Relaxed structures: Pnma SrTa2O6(001) on Fm-3m NaI(110)

1 cell of SrTa2O6(001) on 3 of NaI(110), with [010] along [1-1-2]; the film is strained by +2.5% and +0.4% in the plane and −1.1% along its normal. The learned potential PET-MAD placed the film on the substrate, for up to three pairs of terminations. DFT then relaxed up to 6 Å on each side of the interface, with the rest of the substrate held and the rest of the film rigid, and the same atoms of each slab alone.

The interface (24 I, 24 Na, 84 O, 14 Sr and 28 Ta atoms), relaxed in r2SCAN+rVV10:
174
Lattice="4.512 6.3809 0 -9.0239 6.3809 0 0 0 50.4" pbc="T T F"
I -6.766 6.383 6.884
I -2.254 6.383 6.884
I 2.258 6.383 6.884
Na -2.259 3.196 7.143
Na 2.253 3.196 7.143
Na -2.259 9.577 7.143
Na -9.019 6.384 9.074
Na -4.507 6.384 9.074
Na 0.005 6.384 9.074
I -4.513 3.192 9.205
I -0.001 3.192 9.205
I -4.513 9.573 9.205
Na -2.256 3.19 11.426
Na 2.256 3.19 11.426
I -6.768 6.381 11.426
I -2.256 6.381 11.426
I 2.256 6.381 11.426
Na -2.256 9.571 11.426
Na 0 0 13.682
I -4.512 3.19 13.682
I 0 3.19 13.682
Na -4.512 6.381 13.682
Na 0 6.381 13.682
I -4.512 9.571 13.682
Na -2.256 3.19 15.938
Na 2.256 3.19 15.938
I -6.768 6.381 15.938
I -2.256 6.381 15.938
I 2.256 6.381 15.938
Na -2.256 9.571 15.938
I -4.452 3.228 18.065
I 0.019 3.157 18.178
Na -0.057 6.413 18.163
Na -4.557 6.386 18.257
I -4.503 9.562 18.264
Na -4.496 12.724 18.332
Na -2.045 9.593 20.23
I 2.081 6.334 20.32
Na -2.1 3.099 20.361
Na 2.125 3.144 20.475
I -2.349 6.424 20.575
I -6.644 6.385 20.667
I -4.232 3.001 22.357
Na -0.148 6.435 22.695
I -5.058 10.486 22.773
Na -4.014 7.474 23.093
I 0.153 2.809 23.194
Na -1.894 10.909 23.416
O -4.998 6.041 24.586
O -2.833 8.931 24.566
O -0.482 7.016 24.989
O -2.368 4.387 25.118
O -3.125 11.757 25.113
Sr -1.367 0.983 25.644
Ta -4.171 10.071 25.589
Ta -6.45 6.813 25.705
O -5.449 8.556 25.717
O -0.55 9.883 25.848
Ta -3.816 5.045 25.902
Ta -1.573 8.182 25.863
Sr -0.06 4.714 26.002
O -2.954 6.809 26.391
O -5.454 11.308 26.422
O -8.032 7.66 26.493
O -3.165 9.614 27.055
O -5.69 6.062 27.16
O -1.071 2.784 27.285
O 1.468 6.378 27.26
O 1.576 3.625 27.818
O -3.472 4.463 27.796
O -0.906 8.052 27.772
Ta 0.654 2.029 28.302
Ta 2.874 5.139 28.29
O -0.848 5.309 28.395
Sr -4.332 7.807 28.352
O 3.998 6.684 28.595
Ta 0.243 6.867 28.721
Sr -1.406 10.465 28.7
Ta -2.051 3.637 28.754
O 1.473 8.446 29.222
O -6.927 7.694 29.312
O -5.08 10.275 29.27
O 1.657 5.681 29.728
O -0.372 2.847 29.753
O -4.856 6.052 30.067
O -2.871 8.846 30.071
O -2.412 4.485 30.516
O -0.566 7.074 30.544
O -2.987 11.61 30.561
Ta -6.55 6.793 31.063
Sr 3.08 7.33 31.094
Ta -4.268 10.039 31.09
O -0.532 9.877 31.158
O -5.366 8.517 31.441
Sr 0.049 4.679 31.499
Ta -3.857 5.213 31.533
Ta -1.63 8.349 31.507
O -2.916 6.786 32.035
O -5.338 11.319 32.045
O -7.998 7.532 32.074
O -5.555 5.96 32.528
O -3.029 9.549 32.526
O -1.044 2.77 32.841
O 1.484 6.36 32.842
O 1.598 3.596 33.331
O -3.485 4.34 33.293
O -0.824 8.13 33.322
Ta 0.657 2.028 33.833
Ta 2.885 5.163 33.861
O -0.854 5.328 33.922
Sr -4.461 7.87 33.868
O 3.979 6.687 34.213
Ta -2.043 3.594 34.308
Ta 0.238 6.842 34.276
Sr -1.43 10.521 34.275
O 1.527 8.418 34.813
O -5.075 10.266 34.822
O -6.924 7.675 34.851
O -0.345 2.864 35.298
O 1.64 5.654 35.295
O -4.856 6.052 35.615
O -2.871 8.846 35.618
O -2.412 4.485 36.063
O -0.566 7.074 36.091
O -2.987 11.61 36.108
Ta -6.55 6.793 36.61
Sr 3.08 7.33 36.641
Ta -4.268 10.039 36.637
O -0.532 9.877 36.705
Sr 0.049 4.679 37.046
O -5.366 8.517 36.989
Ta -3.857 5.213 37.08
Ta -1.63 8.349 37.055
O -2.916 6.786 37.583
O -7.998 7.532 37.621
O -5.338 11.319 37.593
O -5.555 5.96 38.075
O -3.029 9.549 38.073
O -1.026 2.814 38.402
O 1.442 6.324 38.401
O -3.468 4.335 38.839
O 1.647 3.561 38.912
O -0.816 8.111 38.862
Ta 0.652 1.986 39.39
Ta 2.878 5.125 39.404
Sr -4.547 7.94 39.476
O -0.844 5.311 39.687
O 3.955 6.705 39.7
Sr -1.636 10.67 39.813
Ta -2.046 3.628 39.884
Ta 0.276 6.923 39.871
O 1.58 8.369 40.313
O -6.985 7.519 40.363
O -4.966 10.364 40.356
O -0.312 2.804 40.871
O 1.697 5.637 40.868
O -4.666 5.925 40.983
O -2.687 8.745 40.99
O -2.389 4.242 41.753
O -0.358 7.115 41.757
O -3.021 11.64 41.798
Sr 3.283 7.181 42.111
O -5.37 8.512 42.206
Sr -0.006 4.71 42.301
Ta -6.627 7.002 42.312
Ta -4.358 10.201 42.306
Ta -3.992 5.246 42.513
Ta -1.798 8.348 42.51
O -0.442 9.816 42.55
O -2.651 6.594 43.067
O -8.044 7.763 43.115
O -5.549 11.282 43.108
O -5.425 6.034 43.523
O -3.057 9.382 43.528

The strained slab of Pnma SrTa2O6(001) alone (84 O, 14 Sr and 28 Ta atoms), relaxed in r2SCAN+rVV10:
126
Lattice="4.512 6.3809 0 -9.0239 6.3809 0 0 0 32" pbc="T T F"
O -4.965 5.959 6.535
O -2.823 8.99 6.535
O -2.361 4.255 6.971
O -0.35 7.103 6.976
O -3.221 11.783 6.981
Ta -6.386 6.771 7.539
O -5.443 8.568 7.49
Ta -4.068 10.052 7.539
Ta -3.776 5.011 7.774
Sr 3.124 7.302 7.751
Ta -1.532 8.189 7.779
O -0.52 9.876 7.863
Sr -0.143 4.821 7.974
O -2.871 6.75 8.289
O -8 7.731 8.327
O -5.507 11.264 8.32
O -5.699 6.085 9.061
O -3.187 9.634 9.059
O -1.055 2.81 9.197
O 1.45 6.36 9.2
O 1.567 3.624 9.749
O -3.42 4.481 9.713
O -0.92 8.028 9.721
Ta 0.667 1.976 10.186
Ta 2.858 5.069 10.194
Sr -4.265 7.734 10.278
O -0.826 5.303 10.35
O 4.001 6.682 10.403
Sr -1.356 10.462 10.613
Ta -2.017 3.649 10.682
Ta 0.267 6.888 10.672
O 1.483 8.449 11.147
O -6.922 7.67 11.228
O -5.07 10.268 11.204
O -0.349 2.813 11.656
O 1.687 5.681 11.656
O -4.841 6.044 11.998
O -2.857 8.838 12.002
O -2.398 4.477 12.447
O -0.551 7.066 12.475
O -2.973 11.602 12.492
Ta -6.536 6.785 12.994
Sr 3.094 7.321 13.025
Ta -4.253 10.031 13.021
O -0.518 9.869 13.089
Sr 0.063 4.671 13.43
Ta -1.615 8.341 13.438
O -5.352 8.509 13.373
Ta -3.843 5.205 13.464
O -2.901 6.778 13.966
O -7.984 7.524 14.005
O -5.323 11.31 13.976
O -5.541 5.952 14.459
O -3.014 9.541 14.457
O -1.03 2.761 14.772
O 1.498 6.352 14.773
O -3.47 4.332 15.224
O 1.613 3.587 15.262
O -0.81 8.122 15.253
Ta 0.672 2.02 15.764
Ta 2.9 5.155 15.792
Sr -4.447 7.862 15.799
O -0.84 5.32 15.854
O 3.993 6.678 16.144
Ta -2.029 3.586 16.239
Ta 0.252 6.834 16.207
Sr -1.416 10.513 16.206
O 1.541 8.409 16.744
O -6.91 7.667 16.782
O -5.06 10.257 16.753
O -0.33 2.855 17.229
O 1.655 5.646 17.227
O -4.841 6.044 17.546
O -2.857 8.838 17.549
O -2.398 4.477 17.994
O -0.551 7.066 18.022
O -2.973 11.602 18.04
Ta -6.536 6.785 18.541
Sr 3.094 7.321 18.572
O -0.518 9.869 18.636
Ta -4.253 10.031 18.568
O -5.352 8.509 18.92
Sr 0.063 4.671 18.977
Ta -3.843 5.205 19.011
Ta -1.615 8.341 18.986
O -2.901 6.778 19.514
O -5.323 11.31 19.524
O -7.984 7.524 19.552
O -5.541 5.952 20.006
O -3.014 9.541 20.004
O -1.012 2.806 20.334
O 1.457 6.316 20.332
O 1.661 3.553 20.843
O -3.454 4.326 20.77
O -0.802 8.103 20.793
Ta 0.666 1.977 21.321
Ta 2.892 5.116 21.335
Sr -4.532 7.932 21.407
O -0.829 5.303 21.618
O 3.969 6.697 21.631
Sr -1.622 10.662 21.744
Ta -2.031 3.619 21.815
Ta 0.29 6.915 21.802
O 1.594 8.36 22.244
O -6.971 7.51 22.294
O -4.952 10.356 22.287
O -0.298 2.795 22.802
O 1.711 5.628 22.799
O -4.651 5.917 22.914
O -2.673 8.736 22.921
O -2.374 4.234 23.684
O -0.343 7.107 23.688
O -3.006 11.632 23.729
Sr 3.298 7.173 24.042
O -5.356 8.504 24.137
Sr 0.009 4.702 24.232
Ta -6.613 6.994 24.243
Ta -4.344 10.192 24.237
Ta -3.978 5.237 24.444
Ta -1.784 8.34 24.441
O -0.428 9.807 24.481
O -2.637 6.586 24.998
O -8.029 7.755 25.046
O -5.535 11.274 25.039
O -5.41 6.026 25.454
O -3.043 9.374 25.459
